Relaxed crystal structures

Cu3PO4 (Pmn21), relaxed in r2SCAN:
{"group": "Pmn2_1", "cell": {"a": 6.193, "b": 5.837, "c": 5.109}, "sites": [["Cu", "2a", 0, 0.3057, 0.49], ["Cu", "4b", 0.1938, 0.2911, 0.0283], ["P", "2a", 0, 0.7837, 0.0713], ["O", "2a", 0, 0.7864, 0.3707], ["O", "2a", 0, 0.0232, 0.9491], ["O", "4b", 0.2003, 0.6486, 0.967]]}

Ag3PO4 (Pmn21), relaxed in r2SCAN:
{"group": "Pmn2_1", "cell": {"a": 6.737, "b": 6.171, "c": 5.415}, "sites": [["Ag", "2a", 0, 0.19, 0.49], ["Ag", "4b", 0.2128, 0.2924, 0.0236], ["P", "2a", 0, 0.7934, 0.0288], ["O", "2a", 0, 0.8277, 0.311], ["O", "2a", 0, 0.013, 0.8922], ["O", "4b", 0.1872, 0.6629, 0.9515]]}

Ag3PO4 (R3c), relaxed in r2SCAN:
{"group": "R3c", "cell": {"a": 8.515, "c": 10.456}, "sites": [["Ag", "18b", 0.0361, 0.2685, 0.2583], ["P", "6a", 0, 0, -0.0073], ["O", "6a", 0, 0, 0.1396], ["O", "18b", 0.1973, 0.1143, 0.9414]]}

Ag3PO4 (P63mc), relaxed in r2SCAN:
{"group": "P6_3mc", "cell": {"a": 6.887, "c": 5.412}, "sites": [["Ag", "6c", 0.1446, 0.8554, 0], ["P", "2b", "1/3", "2/3", 0.4642], ["O", "2b", "1/3", "2/3", 0.181], ["O", "6c", 0.2123, 0.7877, 0.5676]]}

Ag3PO4 (Ccc2), relaxed in r2SCAN:
{"group": "Ccc2", "cell": {"a": 8.468, "b": 8.57, "c": 6.018}, "sites": [["Ag", "4a", 0, 0, 0.3], ["Ag", "8d", 0.1253, 0.6261, -0.0072], ["P", "4c", 0.25, 0.25, -0.009], ["O", "8d", 0.24, 0.3976, 0.1374], ["O", "8d", 0.3988, 0.2599, 0.8393]]}

Ag3PO4 (C2), relaxed in r2SCAN:
{"group": "C2", "cell": {"a": 10.133, "b": 4.711, "c": 5.023, "beta": 111.97}, "sites": [["Ag", "2a", 0, 0, 0], ["Ag", "4c", 0.2424, 0.4739, 0.1834], ["P", "2b", 0, 0.4353, 0.5], ["O", "4c", 0.0771, 0.625, 0.7627], ["O", "4c", 0.1093, 0.2451, 0.4347]]}

Ag3PO4 (R3m), relaxed in r2SCAN:
{"group": "R3m", "cell": {"a": 6.764, "c": 8.566}, "sites": [["Ag", "9b", 0.1467, 0.8533, 0], ["P", "3a", 0, 0, 0.6388], ["O", "3a", 0, 0, 0.8194], ["O", "9b", 0.2082, 0.7918, 0.2485]]}

Ag3PO4 (P-4b2), relaxed in r2SCAN:
{"group": "P-4b2", "cell": {"a": 6.838, "c": 4.696}, "sites": [["Ag", "2c", 0, 0.5, 0], ["Ag", "4h", 0.1773, 0.6773, 0.5], ["P", "2a", 0, 0, 0], ["O", "8i", 0.0332, 0.1816, 0.1904]]}

Cu3PO4 (R3c), relaxed in r2SCAN:
{"group": "R3c", "cell": {"a": 8.353, "c": 9.049}, "sites": [["Cu", "18b", 0.0649, 0.2873, 0.278], ["P", "6a", 0, 0, 0.0202], ["O", "6a", 0, 0, 0.1883], ["O", "18b", 0.1887, 0.1592, 0.9628]]}

Ag3PO4 (Cm), relaxed in LDA:
{"group": "Cm", "cell": {"a": 6.895, "b": 6.682, "c": 5.288, "beta": 121.19}, "sites": [["Ag", "2a", 0.52, 0, 0], ["Ag", "4b", 0.5011, 0.2039, 0.4681], ["P", "2a", -0.0318, 0, -0.0299], ["O", "2a", 0.2268, 0, 0.1196], ["O", "2a", 0.8987, 0, 0.2065], ["O", "4b", 0.8711, 0.1904, 0.7774]]}

Ag3PO4 (Cmc21), relaxed in LDA:
{"group": "Cmc2_1", "cell": {"a": 6.502, "b": 6.797, "c": 9.538}, "sites": [["Ag", "4a", 0, 0.2339, 0.015], ["Ag", "8b", 0.2213, 0.0389, 0.2265], ["P", "4a", 0, 0.7219, -0.0295], ["O", "4a", 0, 0.9103, 0.0591], ["O", "4a", 0, 0.5439, 0.0721], ["O", "8b", 0.1951, 0.7148, 0.878]]}

Ag3PO4 (Cm), relaxed in r2SCAN:
{"group": "Cm", "cell": {"a": 6.993, "b": 6.831, "c": 5.53, "beta": 121.84}, "sites": [["Ag", "2a", 0.52, 0, 0], ["Ag", "4b", 0.5044, 0.2103, 0.4722], ["P", "2a", 0.9769, 0, 0.9724], ["O", "2a", 0.2351, 0, 0.1257], ["O", "2a", 0.9053, 0, 0.1947], ["O", "4b", 0.8822, 0.1858, 0.785]]}
